Relaxed crystal structures

Hf6Cu8Be15 (Fm-3m), relaxed in r2SCAN:
{"group": "Fm-3m", "cell": {"a": 11.029}, "sites": [["Hf", "24e", 0.2969, 0, 0], ["Cu", "32f", 0.1228, 0.1228, 0.1228], ["Be", "4a", 0, 0, 0], ["Be", "24d", 0, 0.25, 0.25], ["Be", "32f", 0.3242, 0.3242, 0.3242]]}

Ti6Cu8Be15 (Fm-3m), relaxed in r2SCAN:
{"group": "Fm-3m", "cell": {"a": 10.701}, "sites": [["Ti", "24e", 0.3022, 0, 0], ["Cu", "32f", 0.1219, 0.1219, 0.1219], ["Be", "4a", 0, 0, 0], ["Be", "24d", 0, 0.25, 0.25], ["Be", "32f", 0.3267, 0.3267, 0.3267]]}

Li15Cu8Sn6 (Fm-3m), relaxed in r2SCAN:
{"group": "Fm-3m", "cell": {"a": 12.341}, "sites": [["Sn", "24e", 0.2564, 0, 0], ["Cu", "32f", 0.1153, 0.1153, 0.1153], ["Li", "4a", 0, 0, 0], ["Li", "24d", 0, 0.25, 0.25], ["Li", "32f", 0.3457, 0.3457, 0.3457]]}

Li15Cu8Sn6 (R-3m), relaxed in r2SCAN:
{"group": "R-3m", "cell": {"a": 4.396, "c": 78.112}, "sites": [["Li", "3a", 0, 0, 0], ["Cu", "6c", 0, 0, 0.0355], ["Sn", "6c", 0, 0, 0.0705], ["Li", "6c", 0, 0, 0.1049], ["Li", "6c", 0, 0, 0.139], ["Cu", "6c", 0, 0, 0.172], ["Cu", "6c", 0, 0, 0.205], ["Li", "6c", 0, 0, 0.24], ["Li", "6c", 0, 0, 0.2745], ["Sn", "6c", 0, 0, 0.309], ["Li", "6c", 0, 0, 0.3458], ["Li", "6c", 0, 0, 0.3807], ["Cu", "6c", 0, 0, 0.4155], ["Sn", "6c", 0, 0, 0.4505], ["Li", "6c", 0, 0, 0.4845]]}

Li6Cu8Al15 (P-3m1), relaxed in r2SCAN:
{"group": "P-3m1", "cell": {"a": 4.199, "c": 25.774}, "sites": [["Al", "1a", 0, 0, 0], ["Cu", "2d", "1/3", "2/3", 0.0379], ["Al", "2d", "1/3", "2/3", 0.9341], ["Li", "2c", 0, 0, 0.1018], ["Al", "2d", "1/3", "2/3", 0.136], ["Cu", "2d", "1/3", "2/3", 0.8319], ["Al", "2c", 0, 0, 0.202], ["Li", "2d", "1/3", "2/3", 0.2363], ["Al", "2d", "1/3", "2/3", 0.7298], ["Cu", "2c", 0, 0, 0.3021], ["Al", "2d", "1/3", "2/3", 0.3359], ["Li", "2d", "1/3", "2/3", 0.6284], ["Al", "2c", 0, 0, 0.4083], ["Cu", "2d", "1/3", "2/3", 0.4331], ["Al", "2d", "1/3", "2/3", 0.529]]}

Li15Cu8Al6 (R-3m), relaxed in r2SCAN:
{"group": "R-3m", "cell": {"a": 4.246, "c": 75.81}, "sites": [["Li", "3a", 0, 0, 0], ["Cu", "6c", 0, 0, 0.0353], ["Al", "6c", 0, 0, 0.07], ["Li", "6c", 0, 0, 0.1044], ["Li", "6c", 0, 0, 0.1388], ["Cu", "6c", 0, 0, 0.1723], ["Cu", "6c", 0, 0, 0.2063], ["Li", "6c", 0, 0, 0.2402], ["Li", "6c", 0, 0, 0.2737], ["Al", "6c", 0, 0, 0.3075], ["Li", "6c", 0, 0, 0.3461], ["Li", "6c", 0, 0, 0.3809], ["Cu", "6c", 0, 0, 0.4152], ["Al", "6c", 0, 0, 0.4496], ["Li", "6c", 0, 0, 0.484]]}

Li15Cu8Sb6 (R-3m), relaxed in r2SCAN:
{"group": "R-3m", "cell": {"a": 4.41, "c": 78.488}, "sites": [["Li", "3a", 0, 0, 0], ["Cu", "6c", 0, 0, 0.0352], ["Sb", "6c", 0, 0, 0.07], ["Li", "6c", 0, 0, 0.1047], ["Li", "6c", 0, 0, 0.139], ["Cu", "6c", 0, 0, 0.1721], ["Cu", "6c", 0, 0, 0.2045], ["Li", "6c", 0, 0, 0.2397], ["Li", "6c", 0, 0, 0.2749], ["Sb", "6c", 0, 0, 0.3097], ["Li", "6c", 0, 0, 0.3457], ["Li", "6c", 0, 0, 0.3805], ["Cu", "6c", 0, 0, 0.415], ["Sb", "6c", 0, 0, 0.4498], ["Li", "6c", 0, 0, 0.4841]]}

Li15Cu8Sn6 (R-3m), relaxed in r2SCAN:
{"group": "R-3m", "cell": {"a": 4.415, "c": 79.15}, "sites": [["Li", "3a", 0, 0, 0], ["Cu", "6c", 0, 0, 0.0331], ["Cu", "6c", 0, 0, 0.0703], ["Li", "6c", 0, 0, 0.1019], ["Sn", "6c", 0, 0, 0.1373], ["Li", "6c", 0, 0, 0.1724], ["Cu", "6c", 0, 0, 0.2042], ["Li", "6c", 0, 0, 0.2396], ["Li", "6c", 0, 0, 0.273], ["Sn", "6c", 0, 0, 0.308], ["Li", "6c", 0, 0, 0.3451], ["Li", "6c", 0, 0, 0.3784], ["Sn", "6c", 0, 0, 0.4133], ["Li", "6c", 0, 0, 0.4508], ["Cu", "6c", 0, 0, 0.484]]}

Li15Cu8Sn6 (P-3), relaxed in r2SCAN:
{"group": "P-3", "cell": {"a": 4.546, "c": 25.82}, "sites": [["Li", "1a", 0, 0, 0], ["Li", "2d", "1/3", "2/3", 0.0364], ["Sn", "2d", "1/3", "2/3", 0.9267], ["Li", "2c", 0, 0, 0.1123], ["Li", "2d", "1/3", "2/3", 0.148], ["Li", "2d", "1/3", "2/3", 0.8168], ["Sn", "2c", 0, 0, 0.2228], ["Li", "2d", "1/3", "2/3", 0.2589], ["Li", "2d", "1/3", "2/3", 0.7123], ["Li", "2c", 0, 0, 0.3391], ["Sn", "2d", "1/3", "2/3", 0.3733], ["Cu", "2d", "1/3", "2/3", 0.6139], ["Cu", "6g", 0.3251, -0.0034, 0.4614]]}

Li15Cu8Si6 (P-3), relaxed in BEEF-vdW:
{"group": "P-3", "cell": {"a": 4.378, "c": 24.5}, "sites": [["Li", "1a", 0, 0, 0], ["Li", "2d", "1/3", "2/3", 0.0376], ["Si", "2d", "1/3", "2/3", 0.9294], ["Li", "2c", 0, 0, 0.1088], ["Li", "2d", "1/3", "2/3", 0.1486], ["Li", "2d", "1/3", "2/3", 0.8241], ["Si", "2c", 0, 0, 0.2182], ["Li", "2d", "1/3", "2/3", 0.258], ["Li", "2d", "1/3", "2/3", 0.7268], ["Li", "2c", 0, 0, 0.3323], ["Si", "2d", "1/3", "2/3", 0.3717], ["Cu", "2d", "1/3", "2/3", 0.6272], ["Cu", "6g", 0.3253, -0.0066, 0.4559]]}

Cu8Zn15Te6 (P-4m2), relaxed in r2SCAN:
{"group": "P-4m2", "cell": {"a": 4.18, "c": 31.664}, "sites": [["Zn", "1a", 0, 0, 0], ["Te", "2g", 0, 0.5, 0.05], ["Zn", "2f", 0.5, 0.5, 0.0999], ["Te", "2g", 0, 0.5, 0.85], ["Zn", "2e", 0, 0, 0.1998], ["Te", "2g", 0, 0.5, 0.2518], ["Zn", "2f", 0.5, 0.5, 0.3151], ["Zn", "2e", 0, 0, 0.3219], ["Cu", "2g", 0, 0.5, 0.3666], ["Cu", "2g", 0, 0.5, 0.6377], ["Zn", "2e", 0, 0, 0.4105], ["Zn", "2f", 0.5, 0.5, 0.4095], ["Cu", "2g", 0, 0.5, 0.4549], ["Cu", "2g", 0, 0.5, 0.5466], ["Zn", "1c", 0.5, 0.5, 0.5], ["Zn", "1d", 0, 0, 0.5]]}

Cu8Zn15Te6 (P-4m2), relaxed in LDA:
{"group": "P-4m2", "cell": {"a": 4.094, "c": 31.172}, "sites": [["Zn", "1a", 0, 0, 0], ["Te", "2g", 0, 0.5, 0.0499], ["Zn", "2f", 0.5, 0.5, 0.0998], ["Te", "2g", 0, 0.5, 0.8502], ["Zn", "2e", 0, 0, 0.1996], ["Te", "2g", 0, 0.5, 0.2519], ["Zn", "2f", 0.5, 0.5, 0.3147], ["Zn", "2e", 0, 0, 0.3209], ["Cu", "2g", 0, 0.5, 0.3659], ["Cu", "2g", 0, 0.5, 0.6378], ["Zn", "2e", 0, 0, 0.4101], ["Zn", "2f", 0.5, 0.5, 0.4091], ["Cu", "2g", 0, 0.5, 0.4547], ["Cu", "2g", 0, 0.5, 0.5466], ["Zn", "1c", 0.5, 0.5, 0.5], ["Zn", "1d", 0, 0, 0.5]]}

Li15Cu8Ge6 (R-3m), relaxed in BEEF-vdW:
{"group": "R-3m", "cell": {"a": 4.252, "c": 75.806}, "sites": [["Li", "3a", 0, 0, 0], ["Cu", "6c", 0, 0, 0.0349], ["Ge", "6c", 0, 0, 0.0693], ["Li", "6c", 0, 0, 0.1038], ["Li", "6c", 0, 0, 0.1374], ["Cu", "6c", 0, 0, 0.1719], ["Cu", "6c", 0, 0, 0.2077], ["Li", "6c", 0, 0, 0.2415], ["Li", "6c", 0, 0, 0.2756], ["Ge", "6c", 0, 0, 0.3097], ["Li", "6c", 0, 0, 0.3458], ["Li", "6c", 0, 0, 0.38], ["Cu", "6c", 0, 0, 0.4145], ["Ge", "6c", 0, 0, 0.4495], ["Li", "6c", 0, 0, 0.4834]]}

Li15Cu8As6 (R-3m), relaxed in BEEF-vdW:
{"group": "R-3m", "cell": {"a": 4.254, "c": 75.867}, "sites": [["Li", "3a", 0, 0, 0], ["Cu", "6c", 0, 0, 0.0344], ["As", "6c", 0, 0, 0.0687], ["Li", "6c", 0, 0, 0.1032], ["Li", "6c", 0, 0, 0.1374], ["Cu", "6c", 0, 0, 0.1722], ["Cu", "6c", 0, 0, 0.2065], ["Li", "6c", 0, 0, 0.2412], ["Li", "6c", 0, 0, 0.276], ["As", "6c", 0, 0, 0.3106], ["Li", "6c", 0, 0, 0.3456], ["Li", "6c", 0, 0, 0.3796], ["Cu", "6c", 0, 0, 0.4138], ["As", "6c", 0, 0, 0.448], ["Li", "6c", 0, 0, 0.4825]]}

Li6Cu8Zn15 (R-3m), relaxed in r2SCAN:
{"group": "R-3m", "cell": {"a": 4.154, "c": 74.076}, "sites": [["Zn", "3a", 0, 0, 0], ["Li", "6c", 0, 0, 0.0347], ["Zn", "6c", 0, 0, 0.0689], ["Cu", "6c", 0, 0, 0.1033], ["Zn", "6c", 0, 0, 0.1375], ["Zn", "6c", 0, 0, 0.1727], ["Li", "6c", 0, 0, 0.2073], ["Zn", "6c", 0, 0, 0.2417], ["Cu", "6c", 0, 0, 0.2761], ["Zn", "6c", 0, 0, 0.3105], ["Cu", "6c", 0, 0, 0.3444], ["Zn", "6c", 0, 0, 0.3789], ["Li", "6c", 0, 0, 0.4135], ["Zn", "6c", 0, 0, 0.4481], ["Cu", "6c", 0, 0, 0.4826]]}

Li6Cu8Cd15 (R-3m), relaxed in LDA:
{"group": "R-3m", "cell": {"a": 4.405, "c": 78.437}, "sites": [["Cd", "3a", 0, 0, 0], ["Li", "6c", 0, 0, 0.0347], ["Cd", "6c", 0, 0, 0.0688], ["Cu", "6c", 0, 0, 0.103], ["Cd", "6c", 0, 0, 0.137], ["Cd", "6c", 0, 0, 0.1745], ["Li", "6c", 0, 0, 0.2084], ["Cd", "6c", 0, 0, 0.2423], ["Cu", "6c", 0, 0, 0.2765], ["Cd", "6c", 0, 0, 0.3108], ["Cu", "6c", 0, 0, 0.3447], ["Cd", "6c", 0, 0, 0.379], ["Li", "6c", 0, 0, 0.4134], ["Cd", "6c", 0, 0, 0.4479], ["Cu", "6c", 0, 0, 0.4831]]}
